Relaxed structures: Pa-3 RuSe2(100) on F-43m TaRuSb(100)

1 cell of RuSe2(100) on 2 of TaRuSb(100), with [001] along [001]; the film is strained by +3.1% and +3.1% in the plane and −1.3% along its normal. The learned potential PET-MAD placed the film on the substrate, for up to three pairs of terminations. DFT then relaxed up to 6 Å on each side of the interface, with the rest of the substrate held and the rest of the film rigid, and the same atoms of each slab alone.

The interface (32 Ru, 16 Sb, 32 Se and 16 Ta atoms), relaxed in r2SCAN+rVV10:
96
Lattice="4.342 4.342 0 -4.342 4.342 0 0 0 60.48" pbc="T T F"
Ru 0 6.51 6.756
Sb 0 0.266 7.77
Sb -0.002 4.067 7.769
Ta -2.034 6.514 8.098
Ta 2.028 6.514 8.099
Ru -2.171 4.342 9.523
Ru 2.17 4.343 9.522
Ta -0.001 0.015 11.012
Ta -0.001 4.331 11.011
Sb -2.167 6.513 11.069
Sb 2.165 6.512 11.068
Ru 0 2.171 12.564
Ru 0 6.513 12.564
Sb 0 0 14.099
Ta -2.171 2.171 14.099
Ta 2.171 2.171 14.099
Sb 0 4.342 14.099
Ru -2.171 4.342 15.634
Ru 2.171 4.342 15.634
Ta 0 0 17.169
Sb -2.171 2.171 17.169
Sb 2.171 2.171 17.169
Ta 0 4.342 17.169
Ru 0 2.171 18.704
Ru 0 6.513 18.704
Sb 0 0 20.24
Ta -2.171 2.171 20.24
Ta 2.171 2.171 20.24
Sb 0 4.342 20.24
Ru -2.171 4.342 21.775
Ru 2.171 4.342 21.775
Ta 0 0 23.31
Sb -2.171 2.171 23.31
Sb 2.171 2.171 23.31
Ta 0 4.342 23.31
Ru 0 2.171 24.845
Ru 0 6.513 24.845
Sb 0 4.341 26.362
Ta -2.169 6.501 26.398
Ta 2.177 6.499 26.389
Sb 0.007 8.673 26.367
Ru -2.168 4.347 27.923
Ru 2.175 4.305 27.881
Ta 0.044 0.066 29.417
Ta -0.021 4.209 29.396
Sb 2.016 6.434 29.478
Sb -1.997 6.542 29.569
Ru -0.041 2.139 30.743
Se -0.217 4.931 31.845
Se -3.518 3.784 31.873
Ru 1.918 5.946 32.523
Ru -2.431 5.875 32.566
Se 2.986 3.746 33.21
Se -0.242 2.599 33.26
Se -2.385 4.865 34.79
Se 0.899 5.929 34.773
Ru -0.211 3.758 35.473
Ru -0.228 8.09 35.465
Se -1.337 1.573 36.174
Se 1.953 2.632 36.175
Se -3.511 3.746 37.72
Se -0.217 4.792 37.722
Ru -2.385 5.916 38.414
Ru 1.955 5.918 38.413
Se -0.211 2.7 39.105
Se 3.084 3.746 39.106
Se -2.382 4.869 40.662
Se 0.915 5.917 40.661
Ru -0.212 3.746 41.352
Ru -0.213 8.086 41.352
Se -1.338 1.575 42.044
Se 1.954 2.62 42.044
Se -3.511 3.746 43.598
Se -0.217 4.792 43.6
Ru -2.385 5.916 44.292
Ru 1.955 5.918 44.291
Se -0.211 2.7 44.983
Se 3.084 3.746 44.984
Se -2.382 4.869 46.54
Se 0.915 5.917 46.539
Ru -0.212 3.746 47.23
Ru -0.213 8.086 47.23
Se -1.338 1.575 47.922
Se 1.954 2.62 47.922
Se -3.481 3.754 49.478
Se -0.205 4.822 49.478
Ru -2.37 5.918 50.172
Ru 1.963 5.929 50.171
Se -0.21 2.694 50.835
Se 3.079 3.751 50.838
Se -2.401 4.838 52.511
Se 0.879 5.899 52.51
Ru -0.212 3.619 52.982
Ru -0.338 8.089 52.985
Se -1.282 1.559 53.75
Se 1.94 2.68 53.753

The strained slab of Pa-3 RuSe2(100) alone (16 Ru and 32 Se atoms), relaxed in r2SCAN+rVV10:
48
Lattice="4.342 4.342 0 -4.342 4.342 0 0 0 35.84" pbc="T T F"
Se -3.427 3.626 6.99
Se -0.213 4.753 6.991
Ru -2.374 5.684 7.745
Ru 1.846 5.808 7.746
Se -0.219 2.553 8.256
Se 3.056 3.619 8.255
Se -2.364 4.752 9.893
Se 0.913 5.817 9.893
Ru -0.195 3.637 10.563
Ru -0.201 7.986 10.562
Se -1.317 1.463 11.264
Se 1.967 2.522 11.265
Se -3.499 3.635 12.818
Se -0.205 4.681 12.82
Ru -2.374 5.805 13.512
Ru 1.967 5.807 13.511
Se -0.199 2.588 14.203
Se 3.096 3.635 14.203
Se -2.37 4.758 15.759
Se 0.926 5.806 15.759
Ru -0.2 3.635 16.45
Ru -0.201 7.975 16.45
Se -1.326 1.464 17.141
Se 1.966 2.509 17.142
Se -3.499 3.635 18.696
Se -0.205 4.681 18.698
Ru -2.374 5.805 19.39
Ru 1.967 5.807 19.389
Se -0.199 2.588 20.081
Se 3.096 3.635 20.081
Se -2.37 4.758 21.637
Se 0.926 5.806 21.637
Ru -0.2 3.635 22.328
Ru -0.201 7.975 22.328
Se -1.326 1.464 23.02
Se 1.966 2.509 23.02
Se -3.47 3.643 24.576
Se -0.194 4.711 24.576
Ru -2.358 5.807 25.27
Ru 1.974 5.818 25.269
Se -0.198 2.583 25.933
Se 3.09 3.64 25.936
Se -2.389 4.727 27.609
Se 0.891 5.787 27.607
Ru -0.201 3.508 28.08
Ru -0.326 7.978 28.082
Se -1.27 1.448 28.847
Se 1.952 2.568 28.85
